Relaxed point defects in Sc5Se12Cu9 (Cm)

Each is one defect in a periodic cell, named by the atoms that it adds and removes. Nearby atoms may have rearranged, and its site needn't be the most stable one. Unless it was free, the lattice is the bulk crystal's, which may come from another functional.

One Se vacancy (Cu27Sc15Se35, charge +2), loosely relaxed in r2SCAN+rVV10:
77
Lattice="0 -11.6932 0 -10.139 -5.8466 -0.0084 0.0117 0 -12.7017" pbc="T T T"
Se -7.874 -13.629 -11.286
Se -1.068 -9.821 -11.273
Se -4.382 -11.685 -11.182
Se -7.83 -9.813 -11.227
Se -4.43 -7.713 -11.235
Se -1.186 -5.896 -11.201
Se -7.945 -5.825 -11.194
Se -1.08 -1.905 -11.206
Cu -5.527 -9.693 -10.364
Cu -8.955 -15.535 -10.309
Cu -9.16 -11.681 -10.314
Cu -8.912 -7.866 -10.31
Cu -2.16 -7.94 -10.308
Cu -2.246 -11.691 -10.213
Cu -5.955 -12.984 -10.116
Cu -6.031 -6.424 -10.097
Cu -1.593 -3.905 -10.118
Cu -8.045 -13.64 -8.834
Cu -7.87 -9.743 -8.824
Cu -1.107 -9.749 -8.834
Cu -4.415 -7.911 -8.79
Cu -1.109 -1.85 -8.737
Cu -4.508 -3.875 -8.314
Se -5.652 -13.586 -7.856
Se -9.003 -15.648 -7.839
Se -9.062 -11.673 -7.834
Se -2.31 -11.673 -7.797
Se -5.619 -9.792 -7.837
Se -8.996 -7.77 -7.824
Se -2.209 -7.773 -7.83
Se -5.659 -5.867 -7.835
Se -2.22 -3.947 -7.846
Sc -10.121 -13.639 -6.261
Sc -6.794 -11.666 -6.261
Sc -0.028 -11.699 -6.252
Sc -3.382 -9.727 -6.255
Sc -6.755 -7.807 -6.25
Sc -6.792 -15.596 -6.249
Sc -3.366 -13.618 -6.239
Sc -10.122 -9.749 -6.242
Sc -3.379 -5.872 -6.231
Se -7.86 -13.646 -4.8
Se -4.559 -11.691 -4.777
Se -7.877 -9.716 -4.791
Se -1.121 -9.72 -4.791
Se -4.507 -7.818 -4.782
Se -7.92 -5.853 -4.787
Se -1.159 -5.851 -4.765
Se -4.51 -3.871 -4.795
Se -1.12 -1.983 -4.784
Cu -9.012 -11.695 -3.87
Cu -2.265 -11.703 -3.936
Cu -5.627 -5.844 -3.852
Cu -7.812 -13.691 -2.383
Cu -4.428 -11.715 -2.357
Cu -7.882 -9.654 -2.378
Cu -1.187 -9.599 -2.384
Cu -4.528 -7.867 -2.373
Cu -7.802 -5.864 -2.383
Cu -4.52 -3.8 -2.387
Cu -1.135 -2.045 -2.372
Cu -1.019 -5.795 -2.325
Se -9.054 -15.579 -1.676
Se -5.633 -9.768 -1.561
Se -9.028 -7.78 -1.573
Se -2.282 -7.724 -1.559
Se -8.922 -11.698 -1.457
Se -2.156 -11.652 -1.512
Se -2.285 -3.91 -1.494
Se -5.617 -13.649 -1.416
Se -5.573 -5.833 -1.413
Sc -7.03 -15.637 -0.191
Sc -3.278 -13.488 -0.185
Sc -3.429 -9.68 -0.079
Sc -6.839 -7.812 -0.064
Sc -0.098 -7.77 -0.057
Sc -0.024 -3.898 -0.047

One Cu vacancy (Cu26Sc15Se36, charge -1), relaxed in r2SCAN+rVV10:
77
Lattice="0 -11.6932 0 -10.139 -5.8466 -0.0084 0.0117 0 -12.7017" pbc="T T T"
Sc -3.481 -13.698 -12.659
Sc -6.742 -3.899 -12.671
Se -7.844 -13.583 -11.21
Se -7.837 -9.801 -11.225
Se -1.083 -9.8 -11.217
Se -4.457 -7.722 -11.219
Se -1.08 -1.893 -11.203
Se -4.504 -11.687 -11.108
Se -7.874 -5.846 -11.117
Se -1.128 -5.835 -11.124
Se -4.486 -3.907 -11.08
Cu -8.921 -15.533 -10.321
Cu -9.087 -11.702 -10.28
Cu -2.32 -11.706 -10.257
Cu -5.532 -9.67 -10.315
Cu -8.922 -7.857 -10.316
Cu -2.162 -7.854 -10.314
Cu -2.189 -3.836 -10.307
Cu -5.552 -13.688 -10.239
Cu -5.694 -5.82 -10.245
Cu -7.843 -13.652 -8.794
Cu -7.877 -9.744 -8.817
Cu -1.12 -9.741 -8.811
Cu -4.516 -7.759 -8.807
Cu -1.14 -1.984 -8.786
Se -9.008 -15.635 -7.832
Se -5.612 -13.653 -7.809
Se -9.058 -11.703 -7.831
Se -2.288 -11.687 -7.806
Se -5.615 -9.791 -7.84
Se -9.011 -7.772 -7.837
Se -2.248 -7.779 -7.825
Se -5.666 -5.829 -7.811
Se -2.277 -3.933 -7.831
Sc -6.779 -11.729 -6.298
Sc -0.025 -11.703 -6.259
Sc -3.378 -9.742 -6.255
Sc -6.742 -7.784 -6.293
Sc 0.001 -7.802 -6.256
Sc -3.413 -5.835 -6.296
Sc -6.737 -3.899 -6.282
Sc -0.03 -3.899 -6.295
Sc -3.386 -1.965 -6.28
Se -7.887 -13.671 -4.8
Se -4.544 -11.688 -4.775
Se -7.883 -9.736 -4.816
Se -1.118 -9.737 -4.788
Se -4.497 -7.809 -4.803
Se -7.922 -5.843 -4.779
Se -1.168 -5.844 -4.779
Se -4.492 -3.888 -4.79
Se -1.126 -1.972 -4.798
Cu -9.012 -11.694 -3.863
Cu -5.636 -5.851 -3.857
Cu -2.258 -11.703 -3.845
Cu -7.896 -13.735 -2.377
Cu -1.131 -9.67 -2.356
Cu -7.894 -9.65 -2.392
Cu -4.515 -7.887 -2.379
Cu -4.511 -3.797 -2.379
Cu -1.137 -2.045 -2.376
Cu -4.409 -11.687 -2.316
Cu -7.78 -5.835 -2.319
Cu -1.025 -5.844 -2.323
Se -9.014 -15.614 -1.518
Se -5.65 -13.626 -1.52
Se -5.649 -9.768 -1.536
Se -9.029 -7.777 -1.538
Se -2.267 -7.785 -1.534
Se -2.269 -3.928 -1.531
Se -8.933 -11.699 -1.433
Se -2.186 -11.717 -1.415
Se -5.542 -5.851 -1.43
Sc -3.448 -9.755 -0.025
Sc -6.834 -7.78 -0.022
Sc -0.068 -7.792 -0.025
Sc -0.073 -3.899 -0.019

One Sc vacancy (Cu27Sc14Se36, charge -3), relaxed in r2SCAN+rVV10:
77
Lattice="0 -11.6932 0 -10.139 -5.8466 -0.0084 0.0117 0 -12.7017" pbc="T T T"
Se -7.848 -13.592 -11.204
Se -7.843 -9.797 -11.217
Se -1.094 -9.774 -11.192
Se -4.47 -7.754 -11.217
Se -4.466 -3.957 -11.222
Se -1.069 -1.89 -11.216
Se -4.495 -11.677 -11.114
Se -7.857 -5.865 -11.147
Se -1.113 -5.848 -11.126
Cu -8.906 -15.558 -10.312
Cu -5.55 -13.702 -10.313
Cu -2.308 -11.688 -10.251
Cu -5.557 -9.671 -10.266
Cu -8.903 -7.87 -10.265
Cu -2.157 -3.841 -10.318
Cu -9.087 -11.713 -10.208
Cu -2.165 -7.847 -10.23
Cu -5.692 -5.884 -10.208
Cu -7.937 -9.838 -8.76
Cu -4.412 -7.798 -8.764
Cu -4.502 -3.9 -8.814
Cu -1.115 -1.947 -8.803
Cu -7.908 -13.671 -8.75
Cu -1.085 -9.727 -8.74
Se -8.954 -15.722 -7.89
Se -5.617 -13.614 -7.837
Se -9.08 -11.735 -7.783
Se -2.308 -11.703 -7.819
Se -5.629 -9.786 -7.813
Se -9.017 -7.787 -7.81
Se -2.218 -7.777 -7.783
Se -5.649 -5.838 -7.782
Se -2.249 -3.929 -7.838
Sc -6.857 -15.52 -6.259
Sc -6.862 -11.75 -6.267
Sc -0.04 -11.599 -6.263
Sc -3.302 -9.704 -6.252
Sc -6.759 -7.797 -6.294
Sc -3.317 -5.898 -6.254
Sc 0 -3.985 -6.251
Sc -3.374 -1.951 -6.225
Se -7.872 -13.66 -4.784
Se -4.536 -11.676 -4.798
Se -7.873 -9.731 -4.798
Se -1.09 -9.671 -4.83
Se -4.516 -7.818 -4.794
Se -7.925 -5.849 -4.777
Se -1.201 -5.774 -4.757
Se -4.512 -3.896 -4.816
Se -1.108 -1.948 -4.807
Cu -9.057 -11.736 -3.932
Cu -2.205 -11.602 -3.898
Cu -5.633 -5.847 -3.86
Cu -7.874 -13.744 -2.395
Cu -4.385 -11.7 -2.365
Cu -7.899 -9.663 -2.39
Cu -1.129 -9.637 -2.431
Cu -4.514 -7.894 -2.38
Cu -1.044 -5.812 -2.362
Cu -4.511 -3.796 -2.399
Cu -1.152 -2.024 -2.392
Cu -7.786 -5.838 -2.331
Se -9.029 -15.612 -1.531
Se -5.637 -13.62 -1.506
Se -8.955 -11.697 -1.459
Se -5.64 -9.785 -1.543
Se -9.03 -7.784 -1.538
Se -2.266 -7.777 -1.532
Se -2.274 -3.901 -1.505
Se -2.181 -11.693 -1.428
Se -5.556 -5.852 -1.43
Sc -6.832 -15.582 -0.027
Sc -3.447 -13.623 -0.012
Sc -3.428 -9.74 -0.025
Sc -6.826 -7.811 -0.028
Sc -0.079 -7.783 -0.019
Sc -0.048 -3.916 -0.026

One interstitial Se atom (Cu27Sc15Se37, charge -2), relaxed in r2SCAN+rVV10:
79
Lattice="0 -11.6932 0 -10.139 -5.8466 -0.0084 0.0117 0 -12.7017" pbc="T T T"
Sc -3.398 -9.739 -12.679
Sc -6.828 -7.766 -12.683
Se -1.067 -1.858 -11.254
Se -7.838 -13.578 -11.249
Se -7.849 -9.788 -11.196
Se -1.068 -9.798 -11.222
Se -4.446 -7.731 -11.185
Se -4.501 -3.945 -11.196
Se -4.482 -11.696 -11.099
Se -1.084 -5.872 -11.121
Se -7.881 -5.837 -11.111
Cu -2.159 -3.835 -10.537
Cu -8.92 -15.528 -10.323
Cu -5.555 -13.69 -10.258
Cu -5.535 -9.68 -10.278
Cu -8.927 -7.857 -10.278
Cu -9.055 -11.698 -10.214
Cu -2.306 -11.697 -10.224
Cu -2.156 -7.865 -10.246
Cu -5.703 -5.882 -10.226
Cu -7.894 -13.701 -8.846
Cu -7.893 -9.737 -8.763
Cu -1.052 -9.745 -8.825
Cu -4.501 -7.776 -8.757
Cu -4.623 -3.884 -8.751
Cu -1.087 -1.921 -8.83
Se -2.252 -3.98 -8.08
Se -8.989 -15.645 -7.819
Se -5.684 -13.571 -7.804
Se -8.968 -11.731 -7.787
Se -2.282 -11.655 -7.805
Se -5.615 -9.8 -7.837
Se -2.275 -7.877 -7.778
Se -8.973 -7.75 -7.828
Se -5.738 -5.878 -7.795
Sc -3.383 -5.766 -6.456
Sc -0.126 -3.919 -6.463
Sc -3.304 -2.062 -6.489
Sc -0.011 -7.779 -6.268
Sc -6.731 -3.887 -6.26
Sc -0.041 -0.041 -6.276
Sc -6.745 -11.504 -5.973
Sc -3.551 -9.815 -5.982
Sc -6.6 -7.913 -5.979
Se -4.478 -3.893 -4.863
Se -1.156 -1.992 -4.877
Se -7.887 -13.656 -4.785
Se -4.374 -12.251 -4.773
Se -1.113 -9.746 -4.783
Se -8.425 -9.586 -4.777
Se -7.918 -5.838 -4.767
Se -1.16 -5.826 -4.841
Se -4.096 -7.418 -4.705
Se -5.63 -9.751 -4.438
Cu -9.022 -11.727 -3.853
Cu -2.211 -11.686 -3.82
Cu -5.669 -5.817 -3.841
Cu -1.132 -2.04 -2.456
Cu -7.896 -13.74 -2.378
Cu -1.131 -9.646 -2.378
Cu -1.045 -5.815 -2.387
Cu -4.51 -3.801 -2.44
Cu -4.384 -11.727 -2.298
Cu -7.939 -9.649 -2.32
Cu -7.78 -5.838 -2.329
Cu -4.536 -7.893 -2.237
Se -2.267 -3.902 -1.551
Se -9.028 -15.619 -1.53
Se -5.653 -13.644 -1.527
Se -2.248 -7.772 -1.511
Se -9.042 -7.746 -1.504
Se -8.956 -11.706 -1.434
Se -2.162 -11.703 -1.403
Se -5.556 -5.831 -1.408
Se -5.668 -9.798 -1.318
Sc -6.832 -15.594 -0.027
Sc -3.467 -13.634 -0.012
Sc -0.066 -7.796 -0.024
Sc -0.044 -3.896 -0.035

One interstitial Cu atom (Cu28Sc15Se36, charge +1), relaxed in r2SCAN+rVV10:
79
Lattice="0 -11.6932 0 -10.139 -5.8466 -0.0084 0.0117 0 -12.7017" pbc="T T T"
Sc -3.355 -9.759 -12.665
Sc -6.866 -7.728 -12.675
Se -7.828 -13.571 -11.23
Se -7.835 -9.793 -11.22
Se -1.057 -9.8 -11.199
Se -4.453 -7.741 -11.212
Se -4.46 -3.959 -11.22
Se -1.08 -1.887 -11.222
Se -4.493 -11.69 -11.116
Se -7.886 -5.825 -11.101
Se -1.116 -5.845 -11.119
Cu -8.909 -15.507 -10.318
Cu -5.536 -13.705 -10.317
Cu -9.073 -11.698 -10.287
Cu -2.314 -11.692 -10.268
Cu -5.539 -9.688 -10.317
Cu -8.925 -7.854 -10.322
Cu -2.158 -7.857 -10.313
Cu -5.694 -5.867 -10.273
Cu -2.162 -3.839 -10.342
Cu -7.88 -13.642 -8.82
Cu -7.877 -9.744 -8.815
Cu -1.116 -9.74 -8.788
Cu -4.5 -7.799 -8.807
Cu -4.498 -3.893 -8.818
Cu -1.118 -1.949 -8.821
Se -2.237 -3.945 -7.851
Se -8.999 -15.632 -7.832
Se -5.629 -13.623 -7.832
Se -9.062 -11.695 -7.831
Se -2.292 -11.697 -7.818
Se -5.623 -9.781 -7.817
Se -9.009 -7.774 -7.838
Se -2.244 -7.77 -7.828
Se -5.667 -5.841 -7.82
Sc -6.759 -15.585 -6.259
Sc -6.807 -11.711 -6.291
Sc -0.027 -11.705 -6.258
Sc -3.361 -9.739 -6.282
Sc -6.759 -7.776 -6.283
Sc -3.388 -5.839 -6.295
Sc -0.024 -3.894 -6.289
Sc -3.363 -1.986 -6.303
Sc 0.005 -7.8 -6.248
Se -7.877 -13.652 -4.796
Se -4.533 -11.722 -4.785
Se -7.907 -9.724 -4.794
Se -1.131 -9.736 -4.796
Se -4.482 -7.796 -4.773
Se -7.915 -5.847 -4.777
Se -1.173 -5.833 -4.777
Se -4.489 -3.892 -4.808
Se -1.13 -1.98 -4.804
Cu -9.051 -11.726 -3.851
Cu -2.225 -11.709 -3.845
Cu -5.632 -9.762 -3.825
Cu -5.645 -5.826 -3.844
Cu -7.898 -13.735 -2.377
Cu -7.909 -9.658 -2.359
Cu -1.133 -9.649 -2.379
Cu -4.516 -3.808 -2.386
Cu -1.136 -2.045 -2.377
Cu -4.394 -11.722 -2.312
Cu -4.546 -7.919 -2.291
Cu -1.045 -5.854 -2.312
Cu -7.786 -5.839 -2.322
Se -9.03 -15.616 -1.542
Se -5.654 -13.633 -1.539
Se -9.031 -7.773 -1.534
Se -2.282 -7.793 -1.524
Se -2.272 -3.926 -1.541
Se -8.94 -11.699 -1.438
Se -2.166 -11.702 -1.428
Se -5.675 -9.83 -1.405
Se -5.552 -5.856 -1.425
Sc -6.826 -15.579 -0.037
Sc -3.454 -13.648 -0.023
Sc -0.073 -7.786 -0.026
Sc -0.073 -3.903 -0.023

One interstitial Sc atom (Cu27Sc16Se36, charge +3), loosely relaxed in r2SCAN+rVV10:
79
Lattice="0 -11.6932 0 -10.139 -5.8466 -0.0084 0.0117 0 -12.7017" pbc="T T T"
Se -7.827 -13.594 -11.252
Se -4.476 -11.686 -11.157
Se -7.83 -9.786 -11.246
Se -1.088 -9.77 -11.195
Se -4.452 -7.735 -11.205
Se -4.451 -3.953 -11.21
Se -1.089 -1.911 -11.194
Se -7.858 -5.84 -11.106
Se -1.094 -5.839 -11.105
Cu -8.918 -15.507 -10.308
Cu -5.535 -13.695 -10.32
Cu -9.033 -11.705 -10.288
Cu -5.534 -9.692 -10.32
Cu -8.927 -7.872 -10.309
Cu -2.197 -7.786 -10.27
Cu -2.2 -3.906 -10.271
Cu -2.324 -11.697 -10.223
Cu -5.622 -5.847 -10.24
Cu -7.858 -13.634 -8.821
Cu -7.858 -9.746 -8.821
Cu -4.499 -7.806 -8.764
Cu -4.493 -3.876 -8.769
Cu -1.098 -9.744 -8.749
Cu -1.103 -1.941 -8.749
Se -8.977 -15.634 -7.848
Se -5.61 -13.604 -7.848
Se -9.037 -11.692 -7.844
Se -2.278 -11.688 -7.807
Se -5.606 -9.793 -7.848
Se -8.98 -7.768 -7.845
Se -2.223 -7.768 -7.842
Se -5.662 -5.84 -7.82
Se -2.218 -3.938 -7.845
Sc -6.736 -15.572 -6.268
Sc -10.114 -13.633 -6.272
Sc -6.775 -11.698 -6.293
Sc -10.114 -9.744 -6.274
Sc -3.368 -9.723 -6.266
Sc -6.735 -7.804 -6.271
Sc -3.386 -5.852 -6.262
Sc -3.367 -1.96 -6.267
Sc 0.001 -0.006 -6.267
Se -7.865 -13.657 -4.795
Se -4.523 -11.682 -4.804
Se -7.862 -9.728 -4.803
Se -1.098 -9.726 -4.803
Se -4.486 -7.806 -4.803
Se -7.901 -5.837 -4.795
Se -1.145 -5.834 -4.779
Se -4.483 -3.888 -4.802
Se -1.098 -1.97 -4.796
Cu -9.014 -11.692 -3.879
Cu -2.243 -11.696 -3.935
Cu -5.622 -5.847 -3.869
Cu -7.859 -13.653 -2.397
Cu -4.497 -11.698 -2.405
Cu -7.854 -9.718 -2.406
Cu -1.146 -9.642 -2.395
Cu -4.502 -7.878 -2.392
Cu -4.493 -3.81 -2.395
Cu -1.147 -2.052 -2.391
Cu -7.76 -5.842 -2.347
Cu -1.02 -5.839 -2.338
Se -9.005 -15.607 -1.581
Se -5.637 -13.63 -1.558
Se -5.631 -9.768 -1.564
Se -9.004 -7.782 -1.576
Se -2.211 -11.693 -1.484
Se -2.262 -7.772 -1.519
Se -2.258 -3.926 -1.519
Se -8.923 -11.69 -1.44
Se -5.537 -5.849 -1.432
Sc -6.708 -15.542 -0.041
Sc -3.481 -13.659 -0.034
Sc -3.471 -9.719 -0.036
Sc -6.714 -7.85 -0.041
Sc -0.083 -7.714 -0.016
Sc -9.995 -5.839 -0.043
Sc -0.067 -3.965 -0.018

Se in place of one Cu atom (Cu26Sc15Se37, charge +1), relaxed in r2SCAN+rVV10:
78
Lattice="0 -11.6932 0 -10.139 -5.8466 -0.0084 0.0117 0 -12.7017" pbc="T T T"
Sc -3.388 -9.77 -12.684
Sc -6.852 -7.752 -12.682
Sc -0.021 -7.844 -12.689
Sc -3.383 -2.036 -12.672
Sc -6.803 -4.065 -12.617
Se -7.8 -9.872 -11.268
Se -7.789 -13.643 -11.228
Se -1.056 -9.84 -11.21
Se -4.444 -7.771 -11.2
Se -4.412 -4.019 -11.156
Se -1.066 -1.9 -11.183
Se -4.448 -11.718 -11.113
Se -7.923 -5.905 -11.054
Se -1.083 -5.893 -11.134
Cu -8.922 -15.543 -10.296
Cu -5.492 -13.74 -10.324
Cu -9.035 -11.763 -10.308
Cu -5.53 -9.721 -10.322
Cu -8.913 -7.971 -10.322
Cu -2.151 -7.899 -10.32
Cu -5.701 -5.902 -10.302
Cu -2.1 -3.891 -10.31
Cu -2.282 -11.708 -10.213
Cu -7.866 -13.678 -8.791
Cu -7.853 -9.838 -8.841
Cu -1.101 -9.792 -8.776
Cu -4.488 -7.834 -8.78
Cu -4.485 -3.924 -8.757
Cu -1.095 -2.003 -8.764
Se -8.971 -15.685 -7.84
Se -5.61 -13.649 -7.842
Se -2.267 -11.757 -7.796
Se -9.048 -11.738 -7.844
Se -5.608 -9.825 -7.848
Se -8.976 -7.841 -7.842
Se -2.222 -7.816 -7.85
Se -5.686 -5.897 -7.85
Se -2.204 -4.001 -7.849
Sc -10.116 -13.703 -6.294
Sc -6.777 -11.725 -6.299
Sc -10.114 -9.789 -6.268
Sc -3.341 -9.786 -6.293
Sc -6.746 -7.844 -6.261
Sc -3.426 -5.885 -6.318
Sc -6.696 -3.955 -6.259
Sc -3.369 -2.064 -6.26
Sc 0.006 -0.061 -6.263
Se -7.854 -13.698 -4.842
Se -4.511 -11.747 -4.847
Se -7.858 -9.78 -4.774
Se -1.089 -9.774 -4.802
Se -4.477 -7.863 -4.848
Se -7.898 -5.89 -4.778
Se -1.177 -5.901 -4.831
Se -4.465 -3.974 -4.817
Se -1.097 -2.028 -4.798
Cu -9.073 -11.725 -3.956
Cu -2.208 -11.74 -3.906
Cu -5.614 -5.879 -3.863
Cu -8.015 -13.656 -2.454
Cu -4.364 -11.354 -2.493
Cu -4.342 -7.689 -2.467
Cu -1.063 -9.725 -2.367
Cu -1.231 -5.823 -2.401
Cu -1.139 -2.049 -2.375
Cu -7.888 -9.657 -2.297
Cu -7.737 -5.855 -2.322
Se -5.244 -14.561 -1.725
Se -5.576 -9.496 -1.612
Se -8.959 -15.613 -1.547
Se -9.153 -11.669 -1.532
Se -2.244 -11.725 -1.469
Se -9.04 -7.754 -1.531
Se -2.191 -7.849 -1.529
Se -2.239 -3.912 -1.506
Se -6.211 -12.425 -1.429
Se -5.532 -5.921 -1.419
Sc -0.069 -3.861 -0.005

Se in place of one Sc atom (Cu27Sc14Se37, charge +1), relaxed in r2SCAN+rVV10:
78
Lattice="0 -11.6932 0 -10.139 -5.8466 -0.0084 0.0117 0 -12.7017" pbc="T T T"
Sc -6.85 -7.794 -12.702
Se -7.867 -13.613 -11.176
Se -7.861 -9.78 -11.17
Se -1.079 -9.795 -11.235
Se -4.463 -7.718 -11.233
Se -4.46 -3.979 -11.23
Se -1.085 -1.892 -11.228
Se -4.47 -11.686 -11.073
Se -7.905 -5.842 -11.122
Se -1.14 -5.846 -11.146
Cu -5.55 -13.714 -10.4
Cu -5.543 -9.672 -10.351
Cu -9.089 -11.711 -10.318
Cu -2.166 -7.86 -10.32
Cu -5.723 -5.864 -10.271
Cu -2.163 -3.841 -10.322
Cu -8.943 -15.545 -10.226
Cu -2.29 -11.696 -10.208
Cu -8.937 -7.845 -10.238
Cu -7.895 -13.638 -8.764
Cu -7.887 -9.74 -8.757
Cu -1.12 -9.733 -8.833
Cu -4.5 -7.79 -8.826
Cu -4.505 -3.887 -8.823
Cu -1.127 -2.006 -8.826
Se -5.627 -13.589 -7.879
Se -5.621 -9.785 -7.853
Se -9.026 -15.605 -7.777
Se -9.079 -11.688 -7.845
Se -2.241 -11.712 -7.811
Se -9.04 -7.791 -7.789
Se -2.257 -7.783 -7.828
Se -5.683 -5.841 -7.827
Se -2.264 -3.948 -7.83
Sc -6.729 -15.535 -6.298
Sc -10.129 -13.592 -6.268
Sc -3.44 -13.641 -6.296
Sc -6.818 -11.684 -6.274
Sc -3.409 -9.765 -6.289
Sc -6.762 -7.813 -6.298
Sc -3.424 -5.858 -6.271
Sc -0.012 -3.925 -6.26
Se -0.002 -11.679 -6.085
Se -7.883 -13.652 -4.792
Se -4.595 -11.689 -4.778
Se -1.131 -9.763 -4.757
Se -7.899 -9.717 -4.794
Se -4.513 -7.838 -4.801
Se -7.817 -5.818 -4.788
Se -4.494 -3.869 -4.776
Se -1.155 -1.926 -4.766
Se -1.19 -5.841 -4.746
Cu -9.022 -11.694 -3.861
Cu -2.414 -11.692 -3.766
Cu -5.475 -5.847 -3.784
Cu -7.907 -13.734 -2.372
Cu -1.128 -9.728 -2.389
Cu -7.901 -9.642 -2.38
Cu -4.517 -7.896 -2.364
Cu -7.79 -5.849 -2.411
Cu -1.131 -1.989 -2.397
Cu -4.477 -11.688 -2.292
Cu -1.04 -5.83 -2.297
Cu -4.524 -3.793 -2.328
Se -2.245 -7.821 -1.606
Se -2.255 -3.88 -1.583
Se -9.025 -15.623 -1.525
Se -5.678 -13.623 -1.505
Se -5.674 -9.758 -1.515
Se -9.031 -7.768 -1.522
Se -8.933 -11.695 -1.433
Se -2.22 -11.703 -1.382
Se -5.59 -5.857 -1.418
Sc -6.843 -15.594 -0.011
Sc -3.48 -13.646 -0.007
Sc -3.469 -9.732 -0.019
Sc -0.083 -7.781 -0.04
Sc -0.067 -3.904 -0.022

Se in place of one Sc atom (Cu27Sc14Se37, charge -1), loosely relaxed in r2SCAN+rVV10:
78
Lattice="0 -11.6932 0 -10.139 -5.8466 -0.0084 0.0117 0 -12.7017" pbc="T T T"
Sc -3.435 -13.619 -12.673
Se -4.441 -7.728 -11.262
Se -7.851 -13.613 -11.197
Se -7.842 -9.81 -11.232
Se -1.088 -9.78 -11.19
Se -7.882 -5.86 -11.164
Se -4.458 -3.962 -11.228
Se -1.069 -1.887 -11.204
Se -4.513 -11.668 -11.122
Se -1.116 -5.854 -11.122
Cu -5.552 -9.639 -10.375
Cu -8.912 -15.569 -10.279
Cu -5.544 -13.704 -10.333
Cu -2.322 -11.687 -10.297
Cu -8.904 -7.875 -10.333
Cu -5.696 -5.883 -10.311
Cu -2.155 -3.845 -10.32
Cu -9.087 -11.742 -10.226
Cu -2.152 -7.852 -10.229
Cu -7.913 -13.676 -8.752
Cu -7.982 -9.866 -8.803
Cu -4.372 -7.752 -8.831
Cu -4.493 -3.895 -8.829
Cu -1.118 -1.957 -8.795
Cu -1.106 -9.738 -8.74
Se -5.619 -13.611 -7.867
Se -2.333 -11.713 -7.859
Se -5.651 -9.71 -7.902
Se -8.98 -7.754 -7.881
Se -5.688 -5.83 -7.865
Se -2.242 -3.948 -7.853
Se -8.994 -15.676 -7.836
Se -9.085 -11.742 -7.779
Se -2.226 -7.79 -7.76
Sc -6.793 -11.622 -6.409
Sc -10.066 -9.724 -6.4
Sc -3.428 -9.727 -6.351
Sc -3.432 -5.904 -6.366
Sc -6.816 -15.568 -6.342
Sc -0.041 -11.691 -6.346
Sc -6.758 -7.743 -6.269
Sc -3.38 -1.967 -6.274
Se -10.112 -13.607 -4.954
Se -4.587 -11.715 -4.813
Se -1.333 -9.997 -4.78
Se -7.856 -9.681 -4.828
Se -4.503 -7.809 -4.812
Se -7.958 -5.791 -4.799
Se -4.502 -3.919 -4.829
Se -1.1 -2.033 -4.831
Se -7.555 -13.53 -4.701
Se -1.222 -5.613 -4.684
Cu -5.675 -5.869 -3.88
Cu -2.392 -11.964 -3.834
Cu -8.957 -11.605 -3.816
Cu -1.158 -9.716 -2.377
Cu -7.885 -9.644 -2.393
Cu -4.515 -7.886 -2.386
Cu -4.519 -3.811 -2.405
Cu -1.128 -2.063 -2.39
Cu -7.824 -13.709 -2.301
Cu -4.426 -11.694 -2.326
Cu -7.797 -5.829 -2.345
Cu -1.04 -5.79 -2.245
Se -9.026 -15.591 -1.58
Se -5.641 -9.776 -1.557
Se -9.031 -7.774 -1.555
Se -2.254 -7.797 -1.575
Se -5.606 -13.635 -1.478
Se -5.562 -5.852 -1.456
Se -2.291 -3.898 -1.491
Se -8.932 -11.692 -1.409
Se -2.184 -11.726 -1.417
Sc -6.834 -15.593 -0.034
Sc -3.418 -9.743 -0.046
Sc -6.83 -7.801 -0.044
Sc -0.083 -7.803 -0.014
Sc -0.065 -3.894 -0.014

Se in place of one Sc atom (Cu27Sc14Se37, charge -3), relaxed in r2SCAN+rVV10:
78
Lattice="0 -11.6932 0 -10.139 -5.8466 -0.0084 0.0117 0 -12.7017" pbc="T T T"
Sc -0.03 -3.919 -12.685
Se -4.634 -11.695 -11.282
Se -4.451 -7.753 -11.261
Se -7.832 -13.616 -11.232
Se -7.823 -9.773 -11.24
Se -1.087 -9.804 -11.215
Se -7.88 -5.844 -11.164
Se -4.47 -3.934 -11.217
Se -1.088 -1.901 -11.211
Se -1.077 -5.844 -11.085
Cu -2.448 -11.729 -10.484
Cu -8.928 -15.542 -10.285
Cu -9 -11.695 -10.317
Cu -5.534 -9.683 -10.311
Cu -2.152 -7.864 -10.317
Cu -8.935 -7.847 -10.303
Cu -5.695 -5.876 -10.309
Cu -2.149 -3.829 -10.259
Cu -5.545 -13.697 -10.242
Cu -7.801 -13.789 -8.753
Cu -7.909 -9.64 -8.783
Cu -4.477 -7.793 -8.845
Cu -4.47 -3.896 -8.81
Cu -1.134 -1.793 -8.755
Cu -1.104 -9.75 -8.734
Se -2.524 -11.597 -8.076
Se -8.963 -11.73 -7.893
Se -5.627 -9.737 -7.856
Se -2.219 -7.696 -7.887
Se -5.635 -5.834 -7.865
Se -8.991 -15.681 -7.823
Se -5.536 -13.602 -7.803
Se -9.025 -7.745 -7.823
Se -2.203 -3.864 -7.819
Sc -10.062 -13.681 -6.367
Sc -10.013 -9.8 -6.376
Sc -3.281 -9.72 -6.35
Sc -6.766 -15.588 -6.304
Sc -6.725 -11.698 -6.341
Sc -6.813 -7.718 -6.285
Sc -3.385 -5.807 -6.277
Sc -2.969 -1.731 -6.142
Se -0.827 -0.525 -5.173
Se -4.502 -7.79 -4.883
Se -4.453 -3.807 -4.896
Se -7.835 -13.632 -4.829
Se -4.565 -11.648 -4.826
Se -7.803 -9.752 -4.833
Se -1.234 -9.305 -4.764
Se -1.131 -5.887 -4.823
Se -7.807 -5.794 -4.811
Se -1.136 -2.769 -4.447
Cu -9.004 -11.691 -3.876
Cu -5.573 -5.781 -3.925
Cu -2.455 -11.2 -3.814
Cu -4.523 -7.85 -2.477
Cu -4.462 -3.826 -2.496
Cu -7.893 -13.738 -2.396
Cu -4.449 -11.685 -2.355
Cu -7.896 -9.669 -2.407
Cu -1.123 -9.544 -2.373
Cu -1.013 -5.87 -2.363
Cu -7.752 -5.845 -2.402
Cu -1.183 -2.176 -2.076
Se -9.026 -15.624 -1.568
Se -5.624 -13.668 -1.598
Se -5.635 -9.731 -1.588
Se -9.012 -7.783 -1.56
Se -2.165 -11.723 -1.504
Se -2.304 -7.737 -1.475
Se -5.548 -5.842 -1.451
Se -8.934 -11.71 -1.442
Se -2.334 -4.074 -1.36
Sc -6.823 -15.603 -0.052
Sc -3.424 -9.774 -0.057
Sc -6.831 -7.772 -0.063
Sc -3.465 -13.649 -0.041
Sc -0.071 -7.82 -0.017
